Relaxed crystal structures

Mn3Cr2Se6 (C2/m), relaxed in r2SCAN:
{"group": "C2/m", "cell": {"a": 6.519, "b": 11.274, "c": 6.437, "beta": 109.27}, "sites": [["Cr", "4g", 0, 0.1673, 0], ["Mn", "2c", 0, 0, 0.5], ["Mn", "4h", 0, 0.3324, 0.5], ["Se", "4i", 0.2334, 0, 0.2487], ["Se", "8j", 0.2531, 0.3256, 0.2412]]}

Mn3Cr2Se6 (R-3), relaxed in r2SCAN:
{"group": "R-3", "cell": {"a": 6.509, "c": 18.08}, "sites": [["Cr", "6c", 0, 0, 0.3331], ["Mn", "3b", 0, 0, 0.5], ["Mn", "6c", 0, 0, 0.1546], ["Se", "18f", 0.3517, 0.0047, 0.0807]]}

MgMn2Cr2Se6 (R-3), relaxed in r2SCAN:
{"group": "R-3", "cell": {"a": 6.53, "c": 18.236}, "sites": [["Cr", "6c", 0, 0, 0.3333], ["Mg", "3b", 0, 0, 0.5], ["Mn", "6c", 0, 0, 0.1533], ["Se", "18f", 0.3521, 0.0077, 0.0805]]}

NiMn2Cr2Se6 (R-3), relaxed in r2SCAN:
{"group": "R-3", "cell": {"a": 6.476, "c": 17.763}, "sites": [["Cr", "6c", 0, 0, 0.3306], ["Ni", "3b", 0, 0, 0.5], ["Mn", "6c", 0, 0, 0.1537], ["Se", "18f", 0.3471, -0.0038, 0.0826]]}

NiMn2Cr2Se6 (R-3), relaxed in r2SCAN:
{"group": "R-3", "cell": {"a": 6.44, "c": 18.046}, "sites": [["Mn", "6c", 0, 0, 0.3369], ["Ni", "3b", 0, 0, 0.5], ["Cr", "6c", 0, 0, 0.1614], ["Se", "18f", 0.343, 0.0072, 0.089]]}

Mn2Cr2VSe6 (R-3), relaxed in r2SCAN:
{"group": "R-3", "cell": {"a": 6.433, "c": 18.272}, "sites": [["Mn", "6c", 0, 0, 0.3387], ["V", "3b", 0, 0, 0.5], ["Cr", "6c", 0, 0, 0.1626], ["Se", "18f", 0.3395, 0.0127, 0.0873]]}

MgMn2Cr2Se6 (R-3), relaxed in r2SCAN:
{"group": "R-3", "cell": {"a": 6.472, "c": 18.446}, "sites": [["Mn", "6c", 0, 0, 0.3342], ["Mg", "3b", 0, 0, 0.5], ["Cr", "6c", 0, 0, 0.1625], ["Se", "18f", 0.3399, 0.0152, 0.0874]]}

CuMn2Cr2Se6 (R-3), relaxed in r2SCAN:
{"group": "R-3", "cell": {"a": 6.473, "c": 17.89}, "sites": [["Mn", "6c", 0, 0, 0.3399], ["Cu", "3b", 0, 0, 0.5], ["Cr", "6c", 0, 0, 0.1595], ["Se", "18f", 0.3474, 0.0156, 0.0872]]}

NiMn2Cr2Se6 (P-31c), relaxed in r2SCAN:
{"group": "P-31c", "cell": {"a": 6.434, "c": 12.044}, "sites": [["Mn", "2a", 0, 0, 0.25], ["Mn", "2c", "1/3", "2/3", 0.25], ["Ni", "2b", 0, 0, 0], ["Cr", "4f", "1/3", "2/3", -0.0076], ["Se", "12i", 0.3298, -0.0075, 0.1165]]}

NiMn2Cr2Se6 (C2/m), relaxed in r2SCAN:
{"group": "C2/m", "cell": {"a": 6.391, "b": 11.168, "c": 6.475, "beta": 109.49}, "sites": [["Mn", "4g", 0, 0.1657, 0], ["Ni", "2c", 0, 0, 0.5], ["Cr", "4h", 0, 0.3338, 0.5], ["Se", "4i", 0.2444, 0, 0.2714], ["Se", "8j", 0.2559, 0.3275, 0.2658]]}

NiMn2Cr2Se6 (R3), relaxed in r2SCAN:
{"group": "R3", "cell": {"a": 6.387, "c": 17.926}, "sites": [["Mn", "3a", 0, 0, 0.334], ["Ni", "3a", 0, 0, 0.6563], ["Mn", "3a", 0, 0, 0.4967], ["Cr", "3a", 0, 0, 0.1573], ["Cr", "3a", 0, 0, 0.8365], ["Se", "9b", 0.3483, 0.025, 0.0824], ["Se", "9b", 0.6594, 0.9894, 0.9115]]}
